Relaxed structures: Fd-3m C(111) on I-42d CuBS2(103)

8 cells of C(111) on 1 of CuBS2(103), with [10-1] along [010]; the film is strained by +0.0% and −1.2% in the plane and +0.2% along its normal. The learned potential PET-MAD placed the film on the substrate, for up to three pairs of terminations. DFT then relaxed up to 6 Å on each side of the interface, with the rest of the substrate held and the rest of the film rigid, and the same atoms of each slab alone.

The interface (B14C112Cu14H8S28), relaxed in r2SCAN+rVV10:
176
Lattice="4.9743 0 0 -2.4872 8.7166 0 0 0 46.08" pbc="T T F"
S 4.238 2.292 6.855
Cu 2.61 3.634 7.098
S 1.152 7.346 7.238
Cu 2.886 0.681 7.613
S 0.986 4.412 8.234
B 0.377 6.157 8.295
B -0.042 2.713 8.561
S 1.232 1.282 9.023
Cu 2.366 8.104 9.054
S -0.96 6.516 9.562
Cu 2.5 4.856 9.854
S 3.738 2.974 10.081
B 2.47 1.548 10.506
S 0.994 8.628 10.828
B -0.002 7.001 11.188
S 1.248 5.566 11.618
Cu 0.002 3.692 11.814
S 1.507 2.048 12.127
Cu 0 0.401 12.449
S -1.244 7.245 12.634
B 2.487 5.824 13.092
S 3.468 4.177 13.413
B 2.487 2.53 13.734
S 3.731 1.108 14.192
Cu 0 7.953 14.377
S 1.507 6.306 14.699
Cu 0 4.659 15.02
S 1.244 2.787 15.206
B 0 1.365 15.663
S -1.506 8.435 15.984
B 2.487 6.788 16.306
S -1.244 5.366 16.763
Cu 2.487 3.494 16.949
S 3.994 1.847 17.27
Cu 2.487 0.2 17.592
S 1.244 7.045 17.777
B 0 5.623 18.235
S 0.981 3.976 18.556
B -0.008 2.332 18.886
S 1.245 0.875 19.265
Cu 2.471 7.753 19.521
S -1.024 6.109 19.861
Cu 2.438 4.447 20.254
S 3.756 2.583 20.359
B 2.547 1.151 20.689
S 1.028 8.235 21.154
B -0.037 6.667 21.407
S 1.172 5.343 21.961
S 1.387 1.61 22.094
S -1.12 6.838 23.114
Cu -2.402 8.539 23.198
Cu 0.191 3.829 23.299
B 2.178 5.824 23.542
S 4.067 1.676 23.613
S 2.951 4.055 23.573
B 2.224 2.04 23.672
C 1.811 6.152 25.196
C 1.807 1.857 25.258
C 0.531 4.003 25.303
C -1.962 8.388 25.328
C 4.268 1.815 25.396
C 3.034 4.018 25.385
C -0.695 6.208 25.423
C 0.547 8.375 25.378
C 1.788 0.377 25.736
C 0.554 6.926 25.681
C 4.263 0.362 25.843
C 0.551 2.566 25.801
C 1.768 4.73 25.813
C -0.685 4.753 25.806
C -1.95 6.927 25.781
C 3.03 2.562 25.865
C 1.78 0.381 27.36
C 4.271 0.371 27.39
C 0.544 2.552 27.366
C 3.025 2.559 27.387
C -0.703 4.742 27.382
C 1.78 4.74 27.365
C -1.956 6.913 27.367
C 0.543 6.911 27.361
C 0.541 1.103 27.882
C 3.023 1.103 27.883
C -0.701 3.285 27.883
C 1.78 3.285 27.885
C 0.539 5.465 27.874
C 3.024 5.466 27.88
C -0.704 7.643 27.854
C 1.782 7.641 27.875
C 0.539 1.107 29.423
C 3.026 1.107 29.423
C -0.704 3.286 29.423
C 1.783 3.286 29.423
C 0.539 5.466 29.423
C 3.027 5.466 29.423
C -0.704 7.645 29.423
C 1.783 7.645 29.423
C 1.783 1.834 29.938
C 4.27 1.834 29.938
C 0.539 4.013 29.938
C 3.027 4.013 29.938
C -0.704 6.192 29.938
C 1.783 6.192 29.938
C -1.948 8.371 29.938
C 0.539 8.371 29.938
C 1.783 1.834 31.482
C 4.27 1.834 31.482
C 0.539 4.013 31.482
C 3.027 4.013 31.482
C -0.704 6.192 31.482
C 1.783 6.192 31.482
C -1.948 8.371 31.482
C 0.539 8.371 31.482
C 1.783 0.381 31.996
C 4.27 0.381 31.996
C 0.539 2.56 31.996
C 3.027 2.56 31.996
C -0.704 4.739 31.996
C 1.783 4.739 31.996
C -1.948 6.918 31.996
C 0.539 6.918 31.996
C 1.783 0.381 33.541
C 4.27 0.381 33.541
C 0.539 2.56 33.541
C 3.027 2.56 33.541
C -0.704 4.739 33.541
C 1.783 4.739 33.541
C -1.948 6.918 33.541
C 0.539 6.918 33.541
C 0.539 1.107 34.055
C 3.026 1.107 34.055
C -0.704 3.286 34.055
C 1.783 3.286 34.055
C 0.539 5.466 34.055
C 3.027 5.466 34.055
C -0.704 7.645 34.055
C 1.783 7.645 34.055
C 0.54 1.108 35.593
C 3.027 1.108 35.593
C -0.704 3.288 35.593
C 1.783 3.288 35.593
C 0.54 5.467 35.593
C 3.027 5.467 35.593
C -0.704 7.646 35.593
C 1.783 7.646 35.593
C 1.784 1.835 36.106
C 4.271 1.835 36.106
C 0.54 4.014 36.106
C 3.027 4.014 36.106
C -0.704 6.194 36.106
C 1.784 6.194 36.106
C -1.947 8.373 36.106
C 0.54 8.373 36.106
C 1.784 1.836 37.648
C 4.271 1.836 37.648
C 0.541 4.015 37.648
C 3.028 4.015 37.648
C -0.703 6.194 37.648
C 1.784 6.194 37.648
C -1.946 8.373 37.648
C 0.541 8.373 37.648
C 1.784 0.384 38.134
C 4.271 0.384 38.134
C 0.541 2.563 38.134
C 3.028 2.563 38.134
C -0.703 4.743 38.134
C 1.784 4.743 38.134
C -1.947 6.922 38.134
C 0.541 6.922 38.134
H 1.787 0.386 39.234
H 4.274 0.386 39.234
H 0.543 2.565 39.234
H 3.03 2.565 39.234
H -0.7 4.744 39.234
H 1.787 4.744 39.234
H -1.944 6.923 39.234
H 0.543 6.923 39.234

The strained slab of Fd-3m C(111) alone (C112H8), relaxed in r2SCAN+rVV10:
120
Lattice="4.9743 0 0 -2.4872 8.7166 0 0 0 28" pbc="T T F"
C 1.852 1.838 7.174
C 4.339 1.836 7.172
C 0.609 4.016 7.172
C 3.095 4.016 7.172
C -0.635 6.195 7.174
C 1.853 6.197 7.173
C -1.878 8.374 7.174
C 0.609 8.375 7.174
C 1.852 0.389 7.44
C 4.34 0.387 7.438
C 0.608 2.566 7.436
C 3.096 2.567 7.439
C -0.635 4.745 7.438
C 1.852 4.746 7.438
C -1.878 6.925 7.438
C 0.609 6.925 7.44
C 1.842 0.397 9.134
C 4.331 0.402 9.135
C 0.6 2.581 9.133
C 3.087 2.579 9.133
C -0.644 4.757 9.132
C 1.846 4.759 9.132
C -1.888 6.939 9.135
C 0.602 6.933 9.133
C 0.601 1.13 9.614
C 3.085 1.127 9.615
C -0.644 3.307 9.615
C 1.844 3.307 9.615
C 0.6 5.482 9.615
C 3.09 5.487 9.615
C -0.641 7.661 9.615
C 1.842 7.667 9.615
C 0.596 1.127 11.173
C 3.083 1.127 11.173
C -0.648 3.306 11.173
C 1.84 3.306 11.173
C 0.596 5.485 11.173
C 3.083 5.485 11.173
C -0.648 7.664 11.173
C 1.84 7.664 11.173
C 1.84 1.853 11.687
C 4.327 1.853 11.687
C 0.596 4.032 11.687
C 3.083 4.032 11.687
C -0.648 6.212 11.687
C 1.84 6.212 11.687
C -1.891 8.391 11.687
C 0.596 8.391 11.687
C 1.84 1.853 13.231
C 4.327 1.853 13.231
C 0.596 4.032 13.231
C 3.083 4.032 13.231
C -0.648 6.212 13.231
C 1.84 6.212 13.231
C -1.891 8.391 13.231
C 0.596 8.391 13.231
C 1.84 0.4 13.746
C 4.327 0.4 13.746
C 0.596 2.58 13.746
C 3.083 2.58 13.746
C -0.648 4.759 13.746
C 1.84 4.759 13.746
C -1.891 6.938 13.746
C 0.596 6.938 13.746
C 1.84 0.4 15.29
C 4.327 0.4 15.29
C 0.596 2.58 15.29
C 3.083 2.58 15.29
C -0.648 4.759 15.29
C 1.84 4.759 15.29
C -1.891 6.938 15.29
C 0.596 6.938 15.29
C 0.596 1.127 15.805
C 3.083 1.127 15.805
C -0.648 3.306 15.805
C 1.84 3.306 15.805
C 0.596 5.485 15.805
C 3.083 5.485 15.805
C -0.648 7.664 15.805
C 1.84 7.664 15.805
C 0.597 1.128 17.343
C 3.084 1.128 17.343
C -0.647 3.307 17.343
C 1.84 3.307 17.343
C 0.597 5.486 17.343
C 3.084 5.486 17.343
C -0.647 7.665 17.343
C 1.84 7.665 17.343
C 1.84 1.855 17.856
C 4.327 1.855 17.856
C 0.597 4.034 17.856
C 3.084 4.034 17.856
C -0.647 6.213 17.856
C 1.84 6.213 17.856
C -1.89 8.392 17.856
C 0.597 8.392 17.856
C 1.841 1.855 19.398
C 4.328 1.855 19.398
C 0.597 4.035 19.398
C 3.085 4.035 19.398
C -0.646 6.214 19.398
C 1.841 6.214 19.398
C -1.89 8.393 19.398
C 0.597 8.393 19.398
C 1.841 0.404 19.884
C 4.328 0.404 19.884
C 0.597 2.583 19.884
C 3.084 2.583 19.884
C -0.646 4.762 19.884
C 1.841 4.762 19.884
C -1.89 6.941 19.884
C 0.597 6.941 19.884
H 1.843 0.406 20.983
H 4.331 0.406 20.983
H 0.6 2.585 20.983
H 3.087 2.585 20.983
H -0.644 4.764 20.983
H 1.843 4.764 20.983
H -1.887 6.943 20.983
H 0.6 6.943 20.983

The interface (B14C112Cu14H8S28), relaxed in r2SCAN+rVV10:
176
Lattice="4.9743 0 0 -2.4872 8.7166 0 0 0 48" pbc="T T F"
S 1.217 3.011 7.373
S 0.95 0.048 8.176
B 0.415 1.846 8.384
Cu 2.372 3.895 9.099
S -1.256 5.816 9.085
B 2.723 7.382 9.203
S 4.021 2.274 9.617
Cu 2.428 0.672 9.859
S 1.145 7.501 10.094
B -0.013 5.953 10.567
S 1.003 4.37 10.867
B -0.03 2.75 11.23
S 1.23 1.325 11.662
Cu 2.493 8.133 11.793
S -0.981 6.484 12.175
Cu 2.47 4.859 12.495
S 3.721 2.995 12.695
B 2.487 1.566 13.131
S 0.981 8.635 13.452
B 0 6.988 13.773
S 1.244 5.566 14.231
Cu 0 3.695 14.416
S 1.507 2.048 14.738
Cu 0 0.401 15.059
S -1.244 7.245 15.245
B 2.487 5.824 15.702
S 3.468 4.177 16.024
B 2.487 2.53 16.345
S 3.731 1.108 16.802
Cu 0 7.953 16.988
S 1.507 6.306 17.309
Cu 0 4.659 17.631
S 1.244 2.787 17.816
B 0 1.365 18.274
S -1.506 8.435 18.595
B 2.487 6.788 18.916
S -1.244 5.366 19.374
Cu 2.487 3.494 19.559
S 4.018 1.878 19.902
Cu 2.518 0.195 20.165
S 1.245 7.04 20.388
B -0.074 5.605 20.892
S 1.035 4.009 21.235
B 0.058 2.386 21.499
S 1.289 0.939 21.898
Cu 2.669 7.669 22.083
S -0.908 6.023 22.512
S 3.731 2.676 22.987
Cu 2.361 4.654 23.042
B 2.616 1.186 23.336
S 0.986 8.217 23.485
S 1.508 1.405 24.846
Cu -2.207 8.254 24.78
S 1.242 5.478 24.877
Cu -0.244 2.931 24.966
B 0.953 7.338 25.091
C -1.901 7.682 26.649
C 1.849 1.156 26.708
C 0.565 3.286 26.747
C 3.12 3.302 26.672
C 1.799 5.457 26.676
C 0.612 7.648 26.654
C 4.326 1.119 26.766
C -0.644 5.485 26.86
C 1.844 4.002 27.105
C 3.077 6.217 27.086
C -0.646 8.389 27.127
C 0.581 1.85 27.225
C 3.103 1.869 27.161
C -0.653 4.048 27.174
C 0.588 6.212 27.236
C 1.84 8.393 27.197
C 1.84 4.029 28.731
C 3.071 6.219 28.743
C -0.644 8.402 28.725
C 0.602 1.855 28.772
C 3.081 1.865 28.751
C -0.647 4.055 28.778
C 0.599 6.223 28.773
C 1.838 8.396 28.753
C 3.08 4.772 29.249
C -0.653 6.948 29.249
C 0.597 0.406 29.261
C 3.083 0.411 29.256
C -0.646 2.591 29.261
C 1.842 2.589 29.262
C 0.599 4.768 29.262
C 1.838 6.951 29.264
C 0.595 0.412 30.805
C 3.082 0.412 30.805
C -0.648 2.591 30.805
C 1.839 2.591 30.805
C 0.595 4.771 30.805
C 3.082 4.771 30.805
C -0.648 6.95 30.805
C 1.839 6.95 30.805
C 1.839 1.139 31.32
C 4.326 1.139 31.32
C 0.595 3.318 31.32
C 3.082 3.318 31.32
C -0.648 5.497 31.32
C 1.839 5.497 31.32
C -1.892 7.676 31.32
C 0.595 7.676 31.32
C 1.839 1.139 32.864
C 4.326 1.139 32.864
C 0.595 3.318 32.864
C 3.082 3.318 32.864
C -0.648 5.497 32.864
C 1.839 5.497 32.864
C -1.892 7.676 32.864
C 0.595 7.676 32.864
C 0.595 1.865 33.379
C 3.082 1.865 33.379
C -0.648 4.044 33.379
C 1.839 4.044 33.379
C 0.595 6.223 33.379
C 3.082 6.223 33.379
C -0.648 8.402 33.379
C 1.839 8.402 33.379
C 0.595 1.865 34.923
C 3.082 1.865 34.923
C -0.648 4.044 34.923
C 1.839 4.044 34.923
C 0.595 6.223 34.923
C 3.082 6.223 34.923
C -0.648 8.402 34.923
C 1.839 8.402 34.923
C 0.595 0.412 35.438
C 3.082 0.412 35.438
C -0.648 2.591 35.438
C 1.839 2.591 35.438
C 0.595 4.771 35.438
C 3.082 4.771 35.438
C -0.648 6.95 35.438
C 1.839 6.95 35.438
C 0.596 0.413 36.975
C 3.083 0.413 36.975
C -0.648 2.592 36.975
C 1.839 2.592 36.975
C 0.596 4.772 36.975
C 3.083 4.772 36.975
C -0.648 6.951 36.975
C 1.839 6.951 36.975
C 1.84 1.14 37.489
C 4.327 1.14 37.489
C 0.596 3.32 37.489
C 3.083 3.32 37.489
C -0.648 5.499 37.489
C 1.84 5.499 37.489
C -1.891 7.678 37.489
C 0.596 7.678 37.489
C 1.84 1.141 39.031
C 4.327 1.141 39.031
C 0.597 3.32 39.031
C 3.084 3.32 39.031
C -0.647 5.499 39.031
C 1.84 5.499 39.031
C -1.891 7.678 39.031
C 0.597 7.678 39.031
C 0.597 1.869 39.516
C 3.084 1.869 39.516
C -0.647 4.048 39.516
C 1.84 4.048 39.516
C 0.597 6.227 39.516
C 3.084 6.227 39.516
C -0.647 8.406 39.516
C 1.84 8.406 39.516
H 0.599 1.87 40.616
H 3.086 1.87 40.616
H -0.644 4.049 40.616
H 1.843 4.049 40.616
H 0.599 6.229 40.616
H 3.086 6.229 40.616
H -0.644 8.408 40.616
H 1.843 8.408 40.616
